Relaxed point defects in NaLiIn2Te4 (R-3m)

Each is one defect in a periodic cell, named by the atoms that it adds and removes. Nearby atoms may have rearranged, and its site needn't be the most stable one. Unless it was free, the lattice is the bulk crystal's, which may come from another functional.

Te in place of one Li atom (In14Li6Na7Te29, charge -1), relaxed in r2SCAN+rVV10:
56
Lattice="-10.6104 3.6755 0 -2.1221 11.0266 0 -2.1221 -1.2252 -14.5118" pbc="T T T"
Na -12.718 2.455 -14.501
Na -8.529 2.458 -14.51
Na -8.523 9.755 -14.48
Te -8.479 4.977 -12.553
Te -6.321 1.282 -12.519
Te -4.188 4.939 -12.52
Te -10.632 8.53 -12.494
Te -12.722 4.871 -12.407
Te -6.345 8.592 -12.397
Te -12.747 12.281 -12.407
In -6.374 3.643 -10.815
In -10.463 3.766 -10.826
In -8.543 7.371 -10.754
In -10.638 11.028 -10.832
In -12.769 7.346 -10.745
In -4.252 7.29 -10.744
In -6.397 11.044 -10.74
Te -6.419 5.989 -9.074
Te -8.673 9.906 -9.085
Te -8.562 2.426 -9.009
Te -4.249 2.4 -9.009
Te -10.648 6.099 -9.026
Te -12.805 9.726 -9.021
Te -4.254 9.772 -8.972
Li -6.411 1.292 -7.271
Li -8.52 4.843 -7.268
Te -6.363 8.575 -7.256
Li -12.676 12.203 -7.285
Li -2.091 1.278 -7.249
Li -4.209 4.818 -7.244
Li -10.649 8.617 -7.229
Te -10.562 3.703 -5.49
Te -6.355 3.727 -5.503
Te -2.036 3.701 -5.507
Te -8.467 7.38 -5.549
Te -10.535 11.102 -5.492
Te -4.051 7.248 -5.428
Te -6.304 11.161 -5.443
In -8.45 2.453 -3.769
In -6.328 6.106 -3.774
In -4.183 9.779 -3.763
In -8.474 9.857 -3.774
In -4.226 2.485 -3.706
In -10.756 6.03 -3.687
In -2.089 6.124 -3.679
Te -8.495 4.931 -2.111
Te -10.59 8.542 -2.112
Te -6.383 8.556 -2.122
Te -2.127 1.144 -1.963
Te -4.281 4.843 -1.999
Te -2.099 8.623 -2.02
Te -8.535 12.211 -2.007
Na -2.085 3.662 -0.013
Na -8.501 7.35 -0.01
Na -4.209 7.401 -0.043
Na -10.603 11.024 -0.006

Te in place of one In atom (In13Li7Na7Te29, charge +1), relaxed in r2SCAN+rVV10:
56
Lattice="-10.6104 3.6755 0 -2.1221 11.0266 0 -2.1221 -1.2252 -14.5118" pbc="T T T"
Na -12.721 2.452 -14.487
Na -8.474 2.464 -14.494
Na -4.26 2.502 -14.458
Na -6.358 6.11 -14.478
Na -8.495 9.79 -14.488
Na -10.648 6.099 -14.449
Na -12.666 9.797 -14.45
Te -6.348 1.24 -12.419
Te -12.729 4.917 -12.433
Te -8.467 4.913 -12.429
Te -4.22 4.92 -12.422
Te -10.577 8.587 -12.405
Te -6.349 8.584 -12.444
Te -12.705 12.266 -12.44
In -10.625 3.684 -10.755
In -4.229 7.364 -10.756
In -6.361 3.678 -10.736
In -12.733 7.348 -10.728
In -8.475 7.343 -10.736
In -10.613 11.026 -10.73
In -6.371 11.007 -10.749
Te -8.526 2.44 -9.028
Te -4.256 2.41 -9.016
Te -10.627 6.1 -9.013
Te -6.365 6.119 -9.028
Te -12.761 9.784 -9.01
Te -8.499 9.784 -9.007
Te -4.263 9.78 -9.038
Li -6.457 1.246 -7.352
Li -4.246 4.806 -7.352
Li -8.416 4.952 -7.36
Li -2.126 1.207 -7.309
Li -10.621 8.577 -7.309
Li -6.377 8.598 -7.283
Li -12.713 12.237 -7.304
Te -10.584 3.722 -5.518
Te -6.357 3.654 -5.542
Te -2.084 3.705 -5.474
Te -8.451 7.344 -5.478
Te -4.234 7.367 -5.528
Te -10.576 11.015 -5.48
Te -6.343 11.059 -5.507
In -8.468 2.451 -3.788
In -4.253 2.464 -3.781
In -6.374 6.086 -3.804
In -2.1 6.107 -3.775
In -10.591 6.166 -3.753
In -8.494 9.797 -3.754
Te -4.247 9.795 -3.783
Te -8.508 4.89 -2.091
Te -4.275 4.892 -2.102
Te -2.113 8.529 -2.066
Te -8.504 12.257 -2.082
Te -2.126 1.247 -2.047
Te -6.404 8.519 -2.048
Te -10.609 8.591 -2.022

Na in place of one Te atom (In14Li7Na8Te27, charge +1), relaxed in r2SCAN+rVV10:
56
Lattice="-10.6104 3.6755 0 -2.1221 11.0266 0 -2.1221 -1.2252 -14.5118" pbc="T T T"
Na -10.563 6.09 -14.473
Na -12.705 9.807 -14.504
Te -6.482 1.306 -12.526
Te -4.223 4.838 -12.462
Te -8.37 4.946 -12.533
Te -12.784 12.31 -12.486
Te -12.723 4.795 -12.414
Te -10.579 8.591 -12.423
Te -6.343 8.634 -12.444
In -4.483 0.082 -10.993
In -10.384 3.765 -10.991
In -4.266 7.222 -10.811
In -12.682 7.291 -10.761
In -10.759 11.019 -10.798
In -6.332 3.639 -10.709
In -8.442 7.376 -10.715
Te -4.174 2.23 -9.028
Te -8.638 2.369 -9.033
Te -10.643 5.951 -9.038
Te -6.332 5.983 -8.964
Te -12.703 9.754 -8.989
Te -8.295 9.828 -8.969
Na -4.293 10.007 -8.025
Li -10.548 8.589 -7.332
Li -8.526 12.251 -7.319
Li -8.51 4.914 -7.23
Li -4.207 4.934 -7.245
Li -6.742 8.263 -7.151
Li -2.085 1.806 -7.053
Li -12.407 11.918 -7.074
Te -4.345 7.546 -5.8
Te -10.695 3.701 -5.641
Te -6.358 3.682 -5.593
Te -6.352 11.091 -5.547
Te -2.134 3.9 -5.423
Te -8.607 7.349 -5.446
Te -10.53 10.967 -5.399
In -6.374 6.138 -3.926
In -4.269 9.775 -3.884
In -8.443 2.467 -3.842
In -4.262 2.47 -3.812
In -10.695 6.095 -3.739
In -8.404 9.791 -3.689
In -1.965 6.127 -3.557
Te -8.5 4.875 -2.174
Te -4.293 4.968 -2.184
Te -2.168 1.189 -2.112
Te -6.339 8.508 -2.122
Te -2.138 8.61 -2.147
Te -8.484 12.253 -2.088
Te -10.556 8.512 -1.947
Na -0.015 0.026 -0.058
Na -6.452 3.725 -0.089
Na -2.157 3.634 -0.05
Na -4.152 7.392 -0.041
Na -6.397 10.966 -0.023

Na in place of one Te atom (In14Li7Na8Te27, charge +3), relaxed in r2SCAN+rVV10:
56
Lattice="-10.6104 3.6755 0 -2.1221 11.0266 0 -2.1221 -1.2252 -14.5118" pbc="T T T"
Te -4.214 4.713 -12.588
Te -6.509 1.291 -12.501
Te -8.362 4.969 -12.508
Te -12.77 12.235 -12.454
Te -12.704 4.776 -12.377
Te -10.558 8.556 -12.409
Te -6.298 8.599 -12.321
In -10.395 3.758 -10.993
In -4.251 7.035 -11.017
In -4.496 0.108 -10.937
In -12.719 7.272 -10.797
In -10.71 10.984 -10.758
In -6.366 3.649 -10.719
In -8.509 7.35 -10.696
Te -4.292 2.305 -9.065
Te -6.414 6.05 -9.069
Te -12.898 9.735 -9.109
Te -8.82 2.332 -9.006
Te -10.786 6.005 -9.005
Te -8.46 9.783 -9.006
Na -3.973 10.159 -7.955
Li -8.452 4.88 -7.233
Li -10.566 8.526 -7.238
Li -8.514 12.24 -7.209
Li -4.197 5.034 -7.091
Li -6.767 8.534 -7.101
Li -12.457 11.691 -7.07
Li -2.221 1.889 -6.955
Te -4.4 7.678 -5.935
Te -6.313 3.704 -5.597
Te -10.605 3.794 -5.575
Te -6.275 11.166 -5.592
Te -2.083 4.006 -5.378
Te -8.547 7.363 -5.421
Te -10.506 10.984 -5.382
In -8.426 2.481 -3.869
In -6.388 6.122 -3.899
In -4.237 9.767 -3.936
In -4.237 2.488 -3.814
In -10.649 6.088 -3.721
In -8.393 9.782 -3.69
In -1.886 6.098 -3.425
Te -4.295 4.964 -2.184
Te -6.298 8.525 -2.164
Te -2.133 8.619 -2.18
Te -2.164 1.149 -2.143
Te -8.474 4.842 -2.143
Te -8.475 12.243 -2.127
Te -10.496 8.47 -1.896
Na -2.185 3.529 -0.139
Na -10.623 3.688 -0.07
Na -6.424 3.709 -0.11
Na -4.13 7.388 -0.095
Na -10.559 11.049 -0.055
Na -6.415 10.965 -0.067
Na -8.382 7.274 -0.01

Na in place of one Te atom (In14Li7Na8Te27, charge +2, atomic moments summing to 0.5 μB), relaxed in r2SCAN+rVV10:
56
Lattice="-10.6104 3.6755 0 -2.1221 11.0266 0 -2.1221 -1.2252 -14.5118" pbc="T T T"
Na -10.513 6.068 -14.481
Te -4.234 4.741 -12.569
Te -6.523 1.299 -12.498
Te -8.369 4.946 -12.514
Te -12.798 12.253 -12.465
Te -12.726 4.753 -12.394
Te -10.588 8.565 -12.436
Te -6.348 8.617 -12.377
In -10.39 3.75 -10.995
In -4.28 7.077 -10.963
In -4.519 0.09 -10.947
In -12.705 7.258 -10.806
In -10.746 10.986 -10.764
In -6.343 3.659 -10.711
In -8.506 7.361 -10.693
Te -4.26 2.271 -9.053
Te -12.83 9.714 -9.089
Te -8.795 2.348 -8.99
Te -10.74 5.965 -9.005
Te -6.357 6.036 -9.014
Te -8.453 9.833 -8.986
Na -3.899 10.131 -8.02
Li -8.47 4.881 -7.264
Li -10.581 8.523 -7.285
Li -8.52 12.249 -7.249
Li -4.198 5.04 -7.123
Li -6.75 8.509 -7.139
Li -12.447 11.657 -7.097
Li -2.215 1.866 -6.986
Te -4.384 7.665 -5.913
Te -6.332 3.706 -5.597
Te -10.624 3.796 -5.556
Te -6.294 11.151 -5.581
Te -2.101 3.985 -5.392
Te -8.549 7.37 -5.431
Te -10.516 10.985 -5.38
In -8.428 2.485 -3.856
In -6.385 6.13 -3.9
In -4.236 9.774 -3.921
In -4.243 2.486 -3.817
In -10.651 6.101 -3.714
In -8.379 9.791 -3.704
In -1.886 6.101 -3.451
Te -4.287 4.97 -2.189
Te -6.302 8.523 -2.153
Te -2.13 8.608 -2.164
Te -2.163 1.165 -2.128
Te -8.475 4.856 -2.136
Te -8.473 12.242 -2.122
Te -10.502 8.475 -1.903
Na -0.016 0.001 -0.067
Na -2.177 3.546 -0.099
Na -6.425 3.712 -0.102
Na -4.145 7.397 -0.06
Na -10.566 11.044 -0.026
Na -6.416 10.973 -0.042

Na in place of one In atom (In13Li7Na8Te28, charge -2), relaxed in r2SCAN+rVV10:
56
Lattice="-10.6104 3.6755 0 -2.1221 11.0266 0 -2.1221 -1.2252 -14.5118" pbc="T T T"
Te -6.338 1.228 -12.454
Te -12.704 4.908 -12.463
Te -8.457 4.905 -12.46
Te -4.22 4.918 -12.46
Te -10.576 8.595 -12.474
Te -6.336 8.581 -12.453
Te -12.707 12.281 -12.454
In -6.365 3.673 -10.751
In -12.729 7.35 -10.765
In -8.493 7.344 -10.757
In -10.607 3.678 -10.749
In -4.234 7.351 -10.743
In -10.608 11.02 -10.749
In -6.366 11.025 -10.746
Te -10.648 6.109 -9.053
Te -8.507 2.419 -9.035
Te -4.262 2.449 -9.046
Te -6.411 6.097 -9.047
Te -12.74 9.787 -9.043
Te -8.508 9.762 -9.043
Te -4.277 9.788 -9.033
Li -6.384 1.254 -7.172
Li -8.449 4.932 -7.163
Li -4.237 4.874 -7.151
Li -10.594 8.584 -7.18
Li -2.103 1.171 -7.125
Li -6.311 8.637 -7.098
Li -12.739 12.272 -7.128
Te -10.47 3.761 -5.566
Te -4.242 7.199 -5.597
Te -6.497 11.141 -5.587
Te -2.079 3.662 -5.505
Te -8.48 7.411 -5.516
Te -10.638 11.033 -5.502
Te -6.36 3.677 -5.415
In -10.624 6.073 -3.752
In -6.355 6.174 -3.775
In -2.164 6.152 -3.779
In -8.431 9.817 -3.774
Na -4.242 9.802 -3.823
In -4.191 2.427 -3.744
In -10.665 13.448 -3.739
Te -8.496 4.858 -2.056
Te -4.278 4.907 -2.063
Te -10.616 8.568 -2.135
Te -8.472 12.242 -2.059
Te -2.123 1.317 -2.002
Te -6.456 8.514 -2.039
Te -2.052 8.491 -2.013
Na -6.356 3.672 -0.05
Na -2.12 3.706 -0.06
Na -8.508 7.331 -0.06
Na -4.257 7.385 -0.089
Na -10.579 11.012 -0.052
Na -6.331 10.986 -0.091
Na -2.156 10.985 -0.093

Na in place of one In atom (In13Li7Na8Te28, charge -1, atomic moments summing to 0.6 μB), relaxed in r2SCAN+rVV10:
56
Lattice="-10.6104 3.6755 0 -2.1221 11.0266 0 -2.1221 -1.2252 -14.5118" pbc="T T T"
Te -12.707 4.907 -12.454
Te -8.465 4.906 -12.454
Te -4.226 4.919 -12.455
Te -10.578 8.587 -12.471
Te -6.341 1.23 -12.447
Te -6.337 8.583 -12.443
Te -12.714 12.278 -12.444
In -6.376 3.672 -10.75
In -12.733 7.35 -10.767
In -8.5 7.341 -10.753
In -10.615 11.016 -10.751
In -10.612 3.678 -10.745
In -4.243 7.348 -10.739
In -6.373 11.024 -10.744
Te -8.517 2.414 -9.029
Te -4.271 2.449 -9.043
Te -10.656 6.11 -9.046
Te -6.419 6.098 -9.042
Te -12.751 9.78 -9.045
Te -8.516 9.763 -9.037
Te -4.282 9.783 -9.023
Li -6.398 1.246 -7.223
Li -2.107 1.167 -7.165
Li -8.455 4.93 -7.202
Li -4.247 4.859 -7.198
Li -10.607 8.581 -7.223
Li -12.763 12.274 -7.161
Li -6.313 8.634 -7.139
Te -10.47 3.773 -5.577
Te -4.251 7.182 -5.607
Te -6.501 11.151 -5.582
Te -2.078 3.661 -5.506
Te -8.479 7.418 -5.514
Te -10.64 11.035 -5.507
Te -6.361 3.657 -5.433
In -10.614 6.086 -3.751
In -6.349 6.168 -3.779
In -2.167 6.154 -3.795
In -8.423 9.824 -3.768
Na -4.237 9.798 -3.838
In -10.656 13.45 -3.751
In -4.183 2.423 -3.739
Te -8.481 4.861 -2.066
Te -4.267 4.901 -2.062
Te -10.606 8.596 -2.13
Te -8.462 12.248 -2.051
Te -2.105 1.315 -2.001
Te -6.434 8.515 -2.035
Te -2.04 8.49 -2.024
Na -2.131 10.994 -0.053
Na -6.349 3.676 -0.001
Na -2.109 3.707 -0.026
Na -8.492 7.334 -0.042
Na -4.247 7.386 -0.044
Na -10.574 11.023 -0.008
Na -6.32 10.994 -0.048

Li in place of one Te atom (In14Li8Na7Te27, charge +1), relaxed in r2SCAN+rVV10:
56
Lattice="-10.6104 3.6755 0 -2.1221 11.0266 0 -2.1221 -1.2252 -14.5118" pbc="T T T"
Te -6.457 1.366 -12.652
Te -12.584 5.091 -12.604
Te -12.834 12.241 -12.557
Te -8.473 5.025 -12.497
Te -4.239 5.042 -12.496
Te -10.535 8.643 -12.48
In -4.215 0.178 -11.077
In -6.406 3.714 -10.853
In -10.671 3.6 -10.828
In -12.762 7.34 -10.785
In -10.418 11.038 -10.796
In -8.877 7.184 -10.58
In -3.844 7.19 -10.593
Li -6.364 8.699 -10.114
Te -8.5 2.394 -9.144
Te -4.288 2.418 -9.149
Te -6.403 6.161 -9.149
Te -12.576 9.596 -8.971
Te -8.559 9.641 -8.964
Te -4.125 9.612 -8.991
Te -10.734 5.9 -8.929
Li -6.398 1.276 -7.264
Li -8.47 4.929 -7.257
Li -4.254 4.92 -7.3
Li -2.333 1.269 -7.242
Li -10.507 8.471 -7.172
Li -12.659 12.293 -7.235
Li -6.364 8.588 -7.148
Te -6.347 3.715 -5.57
Te -10.613 3.703 -5.531
Te -2.112 3.658 -5.494
Te -8.447 7.366 -5.487
Te -4.231 7.351 -5.533
Te -10.605 11.051 -5.537
Te -6.362 11.053 -5.525
In -8.514 2.462 -3.865
In -4.258 2.441 -3.802
In -10.63 6.118 -3.789
In -6.342 6.126 -3.799
In -2.138 6.138 -3.813
In -8.51 9.801 -3.8
In -4.239 9.811 -3.816
Te -8.506 4.892 -2.152
Te -8.544 12.26 -2.165
Te -2.148 1.179 -2.072
Te -4.268 4.867 -2.12
Te -10.648 8.575 -2.131
Te -6.355 8.604 -2.118
Te -2.165 8.569 -2.118
Na -8.425 7.396 -0.17
Na -10.568 3.739 -0.087
Na -6.469 3.725 -0.083
Na -2.106 3.709 -0.068
Na -4.25 7.285 -0.112
Na -10.609 11.021 -0.1
Na -6.469 11.12 -0.105

Li in place of one Te atom (In14Li8Na7Te27, charge +3), loosely relaxed in r2SCAN+rVV10:
56
Lattice="-10.6104 3.6755 0 -2.1221 11.0266 0 -2.1221 -1.2252 -14.5118" pbc="T T T"
Na -10.566 6.031 -14.502
Te -4.21 4.73 -12.619
Te -6.483 1.279 -12.535
Te -8.392 4.969 -12.522
Te -10.56 8.564 -12.453
Te -12.766 12.255 -12.447
Te -12.697 4.763 -12.342
Te -6.303 8.603 -12.329
In -4.242 7.054 -11.026
In -4.492 0.102 -10.921
In -10.396 3.758 -10.931
In -6.374 3.666 -10.784
In -12.711 7.285 -10.828
In -10.692 10.985 -10.787
In -8.52 7.357 -10.713
Te -4.32 2.351 -9.115
Te -6.392 6.06 -9.103
Te -12.875 9.743 -9.14
Te -8.729 2.351 -9.039
Te -10.738 6.064 -9.027
Te -8.466 9.792 -9.025
Li -8.418 4.872 -7.301
Li -10.551 8.519 -7.258
Li -6.382 1.232 -7.245
Li -4.219 5.026 -7.156
Li -6.694 8.515 -7.15
Li -12.44 11.738 -7.196
Li -2.298 1.915 -7.146
Li -4.08 10.1 -6.986
Te -4.315 7.647 -5.899
Te -6.29 3.718 -5.573
Te -10.521 3.822 -5.606
Te -6.263 11.166 -5.637
Te -2.07 3.96 -5.425
Te -8.481 7.373 -5.421
Te -10.516 10.982 -5.427
In -8.441 2.465 -3.893
In -4.279 9.729 -3.854
In -4.219 2.495 -3.837
In -10.653 6.106 -3.771
In -6.454 6.065 -3.789
In -8.445 9.754 -3.692
In -1.917 6.106 -3.515
Te -2.165 1.148 -2.171
Te -4.281 4.962 -2.175
Te -2.133 8.6 -2.183
Te -8.47 12.234 -2.172
Te -8.528 4.815 -2.121
Te -6.335 8.52 -2.128
Te -10.54 8.467 -1.927
Na -2.175 3.514 -0.11
Na -6.426 3.703 -0.106
Na -4.151 7.395 -0.077
Na -6.396 10.988 -0.068
Na -2.164 11.018 -0.055
Na -10.554 11.057 -0.059

Li in place of one Te atom (In14Li8Na7Te27, charge +2, atomic moments summing to 0.5 μB), loosely relaxed in r2SCAN+rVV10:
56
Lattice="-10.6104 3.6755 0 -2.1221 11.0266 0 -2.1221 -1.2252 -14.5118" pbc="T T T"
Te -6.336 1.254 -12.567
Te -12.719 4.965 -12.518
Te -8.468 4.972 -12.534
Te -4.257 4.999 -12.462
Te -10.541 8.587 -12.494
Te -12.798 12.204 -12.545
In -10.615 3.602 -10.868
In -6.427 3.706 -10.834
In -12.742 7.353 -10.787
In -10.5 11.034 -10.836
In -4.233 0.391 -10.703
In -8.869 7.143 -10.626
In -3.835 7.149 -10.581
Li -6.396 8.594 -10.234
Te -8.502 2.394 -9.143
Te -6.41 6.183 -9.146
Te -8.472 9.739 -9.089
Te -4.234 9.698 -9.123
Te -4.277 2.603 -8.99
Te -10.742 5.917 -8.963
Te -12.539 9.644 -8.947
Li -6.396 1.272 -7.222
Li -2.302 1.264 -7.175
Li -8.485 4.925 -7.224
Li -4.218 5.02 -7.187
Li -10.472 8.494 -7.159
Li -6.373 8.573 -7.163
Li -12.678 12.3 -7.215
Te -10.632 3.697 -5.561
Te -6.358 3.73 -5.59
Te -10.601 11.031 -5.554
Te -2.106 3.663 -5.516
Te -8.462 7.368 -5.504
Te -4.232 7.384 -5.548
Te -6.381 11.031 -5.536
In -8.517 2.466 -3.89
In -4.252 2.435 -3.841
In -10.625 6.123 -3.795
In -6.336 6.133 -3.809
In -2.13 6.138 -3.827
In -8.509 9.798 -3.788
In -4.246 9.82 -3.8
Te -8.496 4.892 -2.167
Te -4.261 4.855 -2.15
Te -8.547 12.276 -2.183
Te -2.146 1.191 -2.09
Te -10.645 8.581 -2.131
Te -6.364 8.583 -2.104
Te -2.149 8.568 -2.136
Na -4.234 7.249 -0.161
Na -6.498 11.095 -0.162
Na -10.53 3.723 -0.149
Na -6.402 3.691 -0.1
Na -2.107 3.69 -0.106
Na -8.498 7.358 -0.143
Na -10.62 11.007 -0.114

Li in place of one In atom (In13Li8Na7Te28, charge -2), relaxed in r2SCAN+rVV10:
56
Lattice="-10.6104 3.6755 0 -2.1221 11.0266 0 -2.1221 -1.2252 -14.5118" pbc="T T T"
Te -6.336 1.233 -12.456
Te -12.688 4.911 -12.47
Te -8.459 4.908 -12.462
Te -4.222 4.903 -12.464
Te -10.585 8.598 -12.477
Te -6.334 8.589 -12.453
Te -12.706 12.272 -12.457
In -12.729 7.347 -10.764
In -8.501 7.348 -10.762
In -10.608 11.018 -10.751
In -10.605 3.669 -10.745
In -6.368 3.673 -10.748
In -4.242 7.338 -10.749
In -6.356 11.035 -10.749
Te -8.513 2.418 -9.036
Te -4.266 2.443 -9.042
Te -10.649 6.105 -9.048
Te -6.415 6.098 -9.046
Te -12.75 9.782 -9.043
Te -8.512 9.768 -9.044
Te -4.279 9.779 -9.035
Li -10.592 8.586 -7.18
Li -2.107 1.18 -7.132
Li -8.492 4.898 -7.145
Li -4.244 4.964 -7.119
Li -6.321 8.628 -7.103
Li -8.435 12.24 -7.139
Li -12.73 12.264 -7.135
Te -10.528 3.728 -5.53
Te -2.089 3.687 -5.503
Te -4.232 7.296 -5.541
Te -8.48 7.388 -5.509
Te -10.608 11.037 -5.495
Te -6.42 11.1 -5.544
Te -6.349 3.679 -5.428
In -10.645 6.068 -3.754
In -6.337 6.173 -3.778
In -2.158 6.167 -3.772
In -8.417 9.807 -3.775
Li -4.237 9.79 -3.79
In -4.203 2.416 -3.746
In -10.677 13.461 -3.74
Te -2.138 1.22 -2.067
Te -8.492 4.885 -2.066
Te -4.266 4.891 -2.054
Te -2.13 8.54 -2.061
Te -10.621 8.567 -2.121
Te -6.386 8.55 -2.088
Te -8.5 12.238 -2.056
Na -2.108 3.623 -0.096
Na -8.461 7.377 -0.098
Na -4.253 7.378 -0.07
Na -10.65 11.036 -0.085
Na -6.343 10.989 -0.075
Na -2.139 11.009 -0.089
Na -6.36 3.674 -0.048

In in place of one Te atom (In15Li7Na7Te27, charge +1), relaxed in r2SCAN+rVV10:
56
Lattice="-10.6104 3.6755 0 -2.1221 11.0266 0 -2.1221 -1.2252 -14.5118" pbc="T T T"
Na -4.302 2.472 -14.501
Na -10.543 6.079 -14.509
Na -12.719 9.813 -14.486
Te -8.353 5.033 -12.556
Te -6.478 1.346 -12.474
Te -6.419 8.68 -12.527
Te -12.792 12.385 -12.549
Te -12.701 4.903 -12.391
Te -4.212 4.972 -12.366
Te -10.561 8.589 -12.376
In -4.425 0.092 -10.979
In -10.362 3.802 -11.008
In -10.879 11.045 -10.894
In -6.344 3.671 -10.723
In -12.724 7.36 -10.702
In -8.393 7.387 -10.71
In -4.339 7.425 -10.662
Te -8.664 2.274 -9.08
Te -10.589 5.996 -9.08
Te -4.188 2.277 -9.031
Te -8.137 9.736 -8.954
Te -6.477 5.869 -8.94
Te -12.565 9.691 -8.929
In -4.217 9.505 -8.478
Li -8.513 12.221 -7.359
Li -4.21 4.98 -7.27
Li -10.51 8.556 -7.329
Li -2.082 1.472 -7.188
Li -8.562 4.922 -7.211
Li -12.384 12.044 -7.009
Li -6.735 8.503 -6.949
Te -4.368 7.583 -5.894
Te -6.375 3.655 -5.567
Te -10.675 3.755 -5.602
Te -2.159 3.814 -5.46
Te -6.393 11.128 -5.479
Te -8.633 7.376 -5.423
Te -10.506 10.968 -5.403
In -6.43 6.107 -3.904
In -4.269 9.796 -3.917
In -8.442 2.437 -3.828
In -4.268 2.479 -3.768
In -10.69 6.062 -3.713
In -8.4 9.801 -3.651
In -1.936 6.041 -3.605
Te -4.291 4.966 -2.185
Te -2.153 8.57 -2.227
Te -2.183 1.17 -2.077
Te -8.502 4.827 -2.132
Te -6.311 8.487 -2.144
Te -8.511 12.246 -2.034
Te -10.565 8.494 -1.926
Na -0.056 0.034 -0.055
Na -6.408 3.748 -0.058
Na -4.091 7.415 -0.038
Na -6.436 10.979 -0.028

In in place of one Te atom (In15Li7Na7Te27, charge +3), relaxed in r2SCAN+rVV10:
56
Lattice="-10.6104 3.6755 0 -2.1221 11.0266 0 -2.1221 -1.2252 -14.5118" pbc="T T T"
Na -10.549 6.071 -14.498
Te -6.45 1.289 -12.503
Te -4.214 4.773 -12.54
Te -8.389 4.969 -12.478
Te -10.57 8.593 -12.45
Te -12.779 12.291 -12.417
Te -12.697 4.805 -12.344
Te -6.293 8.618 -12.292
In -4.442 0.119 -10.867
In -10.426 3.779 -10.887
In -4.229 7.104 -10.932
In -12.714 7.329 -10.791
In -10.677 11.012 -10.788
In -6.37 3.662 -10.725
In -8.508 7.385 -10.713
Te -12.81 9.836 -9.065
Te -8.646 2.388 -9.026
Te -4.246 2.365 -9.036
Te -10.683 6.14 -9.034
Te -6.359 6.082 -9.043
Te -8.445 9.835 -8.998
In -4.216 9.933 -7.911
Li -10.57 8.558 -7.266
Li -8.495 12.249 -7.263
Li -8.446 4.908 -7.247
Li -4.234 4.963 -7.228
Li -6.764 8.405 -7.155
Li -2.15 1.767 -7.059
Li -12.381 11.924 -7.072
Te -4.33 7.568 -5.848
Te -10.671 3.721 -5.715
Te -6.336 3.665 -5.564
Te -6.323 11.076 -5.63
Te -2.116 3.923 -5.427
Te -8.556 7.321 -5.425
Te -10.511 10.946 -5.386
In -4.261 9.756 -3.93
In -8.405 2.41 -3.833
In -4.242 2.477 -3.835
In -10.69 6.106 -3.772
In -6.414 6.091 -3.842
In -8.434 9.737 -3.665
In -1.94 6.094 -3.516
Te -2.174 1.149 -2.191
Te -8.539 4.814 -2.187
Te -4.295 4.95 -2.175
Te -2.146 8.61 -2.193
Te -6.317 8.515 -2.145
Te -8.445 12.223 -2.124
Te -10.548 8.472 -1.928
Na -2.171 3.546 -0.098
Na -6.439 3.714 -0.08
Na -4.161 7.392 -0.052
Na -0.023 0.009 -0.049
Na -6.37 10.99 -0.036
Na -10.575 11.063 -0.043

In in place of one Te atom (In15Li7Na7Te27, charge -1), loosely relaxed in r2SCAN+rVV10:
56
Lattice="-10.6104 3.6755 0 -2.1221 11.0266 0 -2.1221 -1.2252 -14.5118" pbc="T T T"
Te -8.505 4.668 -12.636
Te -10.852 8.713 -12.649
Te -12.732 12.316 -12.591
Te -4.39 4.944 -12.459
Te -12.718 4.982 -12.519
Te -6.27 1.171 -12.449
In -9.009 7.099 -11.331
In -12.857 7.397 -10.782
In -3.906 7.405 -10.806
In -10.674 3.626 -10.748
In -6.427 3.757 -10.683
In -10.411 10.98 -10.712
In -4.096 0.197 -10.591
In -6.578 8.119 -10.63
Te -10.61 6.207 -9.157
Te -8.498 2.409 -9.067
Te -4.235 2.558 -8.972
Te -12.661 9.816 -9.038
Te -8.372 9.811 -8.85
Te -4.11 9.992 -8.767
Te -6.448 5.926 -8.683
Li -6.361 1.228 -7.29
Li -8.68 4.936 -7.309
Li -2.142 1.323 -7.212
Li -4.182 5.007 -7.207
Li -10.505 8.516 -7.245
Li -6.302 8.486 -7.23
Li -12.643 12.259 -7.222
Te -6.316 3.633 -5.532
Te -10.559 3.738 -5.501
Te -2.05 3.701 -5.529
Te -8.45 7.393 -5.476
Te -4.188 7.413 -5.507
Te -6.321 11.035 -5.487
Te -10.578 11.075 -5.527
In -4.238 2.439 -3.821
In -8.466 2.479 -3.825
In -6.318 6.112 -3.803
In -2.092 6.152 -3.798
In -8.484 9.782 -3.784
In -4.267 9.833 -3.77
In -10.591 6.123 -3.737
Te -8.451 4.871 -2.081
Te -4.214 4.853 -2.11
Te -10.631 8.596 -2.073
Te -2.173 8.63 -2.099
Te -8.544 12.197 -2.112
Te -2.154 1.199 -2.035
Te -6.352 8.591 -2.03
Na -6.266 3.533 -0.104
Na -4.283 7.233 -0.102
Na -8.496 7.331 -0.081
Na -10.794 11.081 -0.105
Na -6.485 11.089 -0.05
Na -2.119 3.711 -0.002
Na -10.55 3.777 -0.045
